Relaxed surfaces of TiPdSn (F-43m)

Miller indices refer to the conventional cell with roughly a = 6.2 Å. A slab's termination, or an adsorbate's site, needn't be the most stable one. Unless it was free, the lattice is the bulk crystal's, which may come from another functional.

A (311) slab (8 Pd, 8 Sn and 8 Ti atoms), relaxed in r2SCAN with the first 9 atoms held:
24
Lattice="4.3629 0 0 -2.1815 7.2351 0 0 0 29.1177" pbc="T T F"
Ti 2.181 0.658 12.466
Pd 0 5.262 12.931
Sn 0 2.631 13.396
Ti 2.181 4.604 14.326
Pd 2.181 1.973 14.791
Sn 0 6.577 15.256
Ti 0 1.315 16.187
Pd 2.181 5.92 16.652
Sn 2.181 3.289 17.117
Pd 2.182 0.651 7.471
Sn 0 5.319 7.866
Ti 0 0.014 8.755
Pd 2.181 4.686 9.245
Sn 2.181 2.048 9.684
Ti 0 3.942 10.576
Pd 0 1.311 11.084
Sn 2.181 5.928 11.558
Ti 0 5.286 17.977
Pd 0 2.689 18.517
Sn 0 0.052 19.072
Ti 2.181 4.523 19.805
Ti 2.181 1.867 19.996
Pd 0 6.182 20.274
Sn 0 3.471 21.183

A (100) slab (10 Pd, 10 Sn and 10 Ti atoms), relaxed in r2SCAN:
30
Lattice="6.1701 0 0 0 6.1701 0 0 0 30.1252" pbc="T T F"
Pd 1.543 4.628 7.604
Sn 3.234 0.149 8.775
Sn 6.021 2.936 8.775
Ti 3.064 3.106 8.983
Ti 0.021 6.149 8.983
Pd 1.543 1.543 10.46
Pd 4.628 4.628 10.46
Sn 0 0 11.992
Ti 3.085 0 11.962
Ti 0 3.085 11.962
Sn 3.085 3.085 11.992
Pd 4.628 1.543 13.514
Pd 1.543 4.628 13.517
Ti 0.001 0 15.063
Sn 3.086 0 15.063
Ti 3.084 3.085 15.063
Sn 6.169 3.085 15.063
Pd 1.543 1.543 16.609
Pd 4.628 4.628 16.611
Sn 0 0 18.133
Sn 3.085 3.085 18.133
Ti 3.085 0 18.163
Ti 0 3.085 18.163
Pd 4.628 1.543 19.665
Pd 1.543 4.628 19.665
Ti 0.021 0.021 21.142
Ti 3.064 3.064 21.142
Sn 6.021 3.234 21.351
Sn 3.234 6.021 21.351
Pd 1.543 1.543 22.521

A (111) slab (4 Pd, 4 Sn and 4 Ti atoms), relaxed in r2SCAN with the first 6 atoms held:
12
Lattice="4.3629 0 0 -2.1815 3.7784 0 0 0 27.168" pbc="T T F"
Sn 2.181 1.259 10.912
Pd 0 0 11.803
Ti 0 2.519 12.693
Sn 0 0 14.475
Pd 0 2.519 15.365
Ti 2.181 1.259 16.256
Sn 0 2.519 7.583
Pd 2.181 1.259 8.27
Ti 0 0 9.087
Sn 0 2.519 18.037
Pd 2.181 1.259 18.993
Ti 0 0 19.587

A (210) slab (20 Pd, 20 Sn and 20 Ti atoms), relaxed in r2SCAN:
60
Lattice="6.1701 0 0 0 13.7967 0 0 0 28.4967" pbc="T T F"
Sn 3.731 4.622 7.608
Pd 4.56 2.177 8.151
Pd 1.312 8.992 8.222
Sn 3.068 0.029 8.431
Sn 5.991 6.732 8.593
Ti 0.009 0.112 8.803
Ti 2.952 6.999 8.857
Ti 1.557 11.716 9.231
Pd 4.764 11.805 9.399
Pd 1.676 4.929 9.493
Sn 3.221 9.679 10.04
Sn 0.096 2.849 10.053
Ti 3.129 2.762 10.08
Ti 6.16 9.578 10.16
Pd 1.607 0.669 10.738
Pd 4.639 7.583 10.85
Ti 3.173 12.448 11.416
Ti 0.055 5.527 11.472
Sn 0.045 12.446 11.538
Sn 3.159 5.504 11.557
Pd 1.61 10.366 12.116
Pd 4.706 3.436 12.185
Sn 3.142 1.376 12.845
Ti 0.062 1.409 12.856
Sn 0.06 8.288 12.878
Ti 3.111 8.288 12.876
Pd 1.578 6.208 13.577
Pd 4.693 13.123 13.578
Ti 3.136 4.142 14.243
Sn 3.134 11.047 14.22
Sn 0.049 4.129 14.277
Ti 0.051 11.035 14.254
Pd 1.608 2.054 14.918
Pd 4.663 8.968 14.919
Ti 0.026 6.889 15.621
Sn 3.145 6.889 15.618
Ti 3.147 13.768 15.641
Sn 0.057 0.004 15.651
Pd 1.621 11.74 16.311
Pd 4.695 4.81 16.381
Sn 0.074 9.672 16.94
Sn 3.13 2.731 16.958
Ti 3.14 9.649 17.025
Ti 0.088 2.728 17.081
Pd 1.554 7.594 17.646
Pd 4.692 0.711 17.759
Ti 3.074 5.599 18.337
Sn 3.181 12.328 18.444
Ti 0.044 12.415 18.417
Sn 0.136 5.497 18.457
Pd 4.761 10.248 19.004
Pd 1.679 3.372 19.097
Ti 4.642 3.461 19.265
Ti 6.037 8.177 19.64
Ti 3.094 1.268 19.694
Sn 2.906 8.445 19.904
Sn 6.153 1.35 20.065
Pd 4.397 6.184 20.275
Pd 1.475 13 20.346
Sn 0.646 10.555 20.889
